Relaxed surfaces of Sr7Ru12O40 (P-1)

Miller indices refer to the conventional cell with roughly a = 5.2 Å, b = 5.2 Å, c = 35.3 Å, alpha = 89.3°, beta = 86.1°, gamma = 120.1°. A slab's termination, or an adsorbate's site, needn't be the most stable one. Unless it was free, the lattice is the bulk crystal's, which may come from another functional.

A (001) slab (40 O, 12 Ru and 7 Sr atoms), relaxed in r2SCAN:
59
Lattice="5.1975 0 0 2.5975 4.5139 0 0 0 49.5034" pbc="T T F"
O 5.516 2.748 7.931
O 4.863 3.908 7.993
Sr 3.156 2.19 8.926
O 7.346 3.904 10.502
O 2.161 0.54 10.566
O 5.038 2.194 10.579
Ru 0.525 0.694 11.591
Ru 5.725 3.705 11.587
O 6.348 2.202 12.642
O 4.115 3.916 12.644
O 4.122 0.46 12.662
Sr 3.13 2.195 14.217
O 2.151 0.485 15.797
O 5.101 2.194 15.796
O 7.348 3.902 15.798
Ru 0.534 0.691 16.851
Ru 5.731 3.698 16.851
O 4.115 0.484 17.905
O 6.36 2.194 17.905
O 4.115 3.905 17.905
Sr 3.134 2.194 19.485
O 2.154 0.485 21.064
O 5.105 2.195 21.064
O 7.351 3.905 21.064
Ru 0.538 0.691 22.118
Ru 5.734 3.698 22.118
O 4.119 0.485 23.172
O 6.365 2.195 23.172
O 4.118 3.905 23.172
Sr 3.138 2.195 24.753
O 2.158 0.485 26.332
O 5.109 2.195 26.332
O 7.355 3.905 26.332
Ru 0.542 0.691 27.386
Ru 5.738 3.698 27.387
O 4.123 0.485 28.44
O 6.369 2.195 28.441
O 4.122 3.905 28.44
Sr 3.142 2.195 30.021
O 2.161 0.484 31.599
O 5.113 2.195 31.599
O 7.358 3.905 31.6
Ru 0.545 0.692 32.654
Ru 5.741 3.698 32.654
O 4.125 0.487 33.706
O 6.373 2.195 33.708
O 4.125 3.904 33.708
Sr 3.146 2.194 35.289
O 7.35 3.929 36.842
O 2.16 0.472 36.86
O 5.125 2.187 36.862
Ru 0.55 0.684 37.917
Ru 5.75 3.695 37.913
O 6.435 2.194 38.924
O 4.113 3.848 38.938
O 4.127 0.485 39.002
Sr 3.118 2.198 40.579
O 1.41 0.48 41.51
O 5.955 1.64 41.572

A (012) slab (120 O, 36 Ru and 21 Sr atoms), relaxed in r2SCAN with the first 59 atoms held:
177
Lattice="5.2091 0 0 -2.4552 35.9062 0 0 0 28.2508" pbc="T T F"
O 0.641 2.725 12.115
O 1.612 11.318 12.117
O 2.428 16.103 12.328
O -0.822 31.062 12.325
Ru 2.77 32.136 12.334
Sr 2.612 4.273 12.431
O 1.787 25.683 12.351
Ru -0.004 12.307 12.532
O 3.571 13.341 12.561
O 4.583 5.821 12.747
O 3.704 16.24 12.696
Sr 2.748 18.617 12.681
O 1.153 33.129 12.741
Ru 0.17 26.676 12.758
O -1.447 27.75 12.766
O -0.447 20.156 12.97
O 0.64 7.887 13.161
O 1.631 0.32 13.371
Ru 0.014 1.394 13.38
O 0.795 22.264 13.39
O 1.784 30.846 13.397
Sr 2.609 9.436 13.478
Sr 2.781 23.797 13.707
O 3.605 2.387 13.787
O -0.615 10.969 13.794
Ru 0.167 31.839 13.804
O -1.45 32.913 13.813
O -0.459 25.347 14.023
O 0.627 13.077 14.214
O 4.237 0.104 14.443
O 1.628 5.483 14.418
Ru 0.011 6.557 14.426
O 0.806 27.413 14.437
Sr 2.641 14.616 14.503
O 1.685 16.993 14.488
O 1.818 19.893 14.624
Ru 0.184 20.926 14.652
O 3.602 7.55 14.833
Sr 2.777 28.961 14.753
Ru 2.619 1.097 14.85
O 1.002 2.171 14.859
O 2.961 17.13 14.856
O -1.432 21.915 15.067
O -0.46 30.509 15.069
O 4.234 5.267 15.489
O 1.621 10.648 15.463
Ru 0.003 11.721 15.473
O 0.804 32.576 15.483
O -0.783 19.64 15.734
O 1.796 25.008 15.694
Ru 0.179 26.082 15.703
Sr 2.775 34.124 15.799
Ru 2.617 6.26 15.896
O 1 7.334 15.905
O 3.578 12.702 15.865
Ru 2.792 20.621 16.126
O 1.174 21.694 16.136
O -1.439 27.075 16.11
O -0.464 35.673 16.116
O 1.896 13.826 7.038
O 2.135 28.345 7.338
O 4.204 11.955 7.558
O 3.216 3.498 7.657
O -0.767 26.432 7.819
O 1.678 32.155 7.86
Ru 2.879 12.945 8.079
O -1.394 34.033 8.211
Sr -0.095 4.977 8.319
Ru 3.111 27.409 8.342
Ru 0.048 32.89 8.41
O 2.005 6.401 8.471
O 0.332 16.873 8.57
O 2.319 21.054 8.649
O -0.92 31.378 8.908
O 4.332 1.242 8.951
Ru 2.81 2.355 8.977
O 3.128 8.884 8.985
Sr -0.029 10.281 9.232
Sr 0.789 19.309 9.187
O 1.095 3.21 9.333
O 1.922 11.903 9.329
O 1.431 16.84 9.315
O 3.3 23.529 9.28
Ru 2.858 32.701 9.327
Sr 0.273 24.692 9.436
O 2.108 26.366 9.547
O 1.221 33.839 9.491
O 3.299 13.852 9.69
Ru 2.557 7.422 9.816
O 1.756 0.978 10.031
O 4.223 6.367 9.969
O -1.705 28.283 9.975
O -0.72 20.938 10.086
Ru 2.835 22.006 10.062
O 0.917 8.393 10.315
Ru 0.16 1.892 10.421
O 3.735 3.113 10.404
O -0.862 17.973 10.535
Sr 0.21 29.845 10.534
Sr -0.279 15.473 10.595
O 2.086 31.443 10.634
O 1.165 22.858 10.676
O -1.698 33.381 11.02
O 1.64 6.217 11.122
O 4.219 11.502 11.067
Ru 2.589 12.589 11.058
O 0.298 17.875 11.206
O 1.799 20.52 11.213
O -0.801 25.889 11.274
Ru 2.779 26.977 11.303
Ru -0.032 7.161 11.471
O 3.544 8.148 11.499
O 0.963 13.597 11.463
Sr 0.178 35.028 11.463
O 4.63 0.627 11.702
Ru 0.198 21.524 11.692
O 1.164 27.979 11.724
O -1.484 22.489 11.766
O -0.022 15.211 16.316
O 3.218 1.868 16.528
O 4.222 10.424 16.529
O 1.849 30.247 16.727
Sr 0.046 3.38 16.757
Sr 0.269 17.717 16.809
O -0.807 24.783 16.752
Ru 0.214 31.232 16.76
Ru 2.604 11.417 16.937
O 1.192 15.319 16.877
O 0.97 12.462 16.952
O -1.456 32.175 17.115
O 1.91 5.035 17.241
Ru 2.785 25.79 17.159
O 1.16 26.882 17.171
O 2.075 19.349 17.406
O 3.339 6.987 17.571
Sr 0.042 8.58 17.711
Ru 2.478 0.601 17.807
O 3.476 21.335 17.817
O 1.657 35.289 17.815
Sr 0.173 22.915 17.941
O -0.732 29.989 17.908
O 0.883 1.515 18.208
O 1.909 10.177 18.341
O 4.093 16.128 18.256
O 1.169 32.015 18.267
Ru 2.833 30.956 18.412
Sr -0.152 13.856 18.543
O 2.07 24.519 18.521
O 3.212 12.199 18.646
O 4.127 4.377 18.79
O -0.802 18.956 18.832
Ru 2.686 5.738 18.911
O 0.039 16.278 18.892
O -1.739 26.465 18.89
O -0.914 35.179 18.885
Sr 0.202 28.102 19.011
Ru 2.754 20.03 19.109
Ru 5.036 0.125 19.249
O 1.048 6.862 19.182
O 2.264 29.488 19.236
O 3.51 1.23 19.288
O 1.302 21.339 19.537
Ru -0.128 5.568 19.837
O -1.818 31.964 19.765
Ru 2.193 11.225 19.907
Sr 0.263 33.41 19.907
Ru 0.368 19.8 19.993
O 1.513 4.709 20.098
Ru 2.515 25.414 20.131
O 1.798 18.649 20.182
O 0.839 12.246 20.273
O 3.66 6.636 20.384
O -1.279 20.512 20.577
O 2.179 34.878 20.562
O 1.198 26.4 20.68
O 3.14 10.456 21.062
O 3.53 24.495 21.113
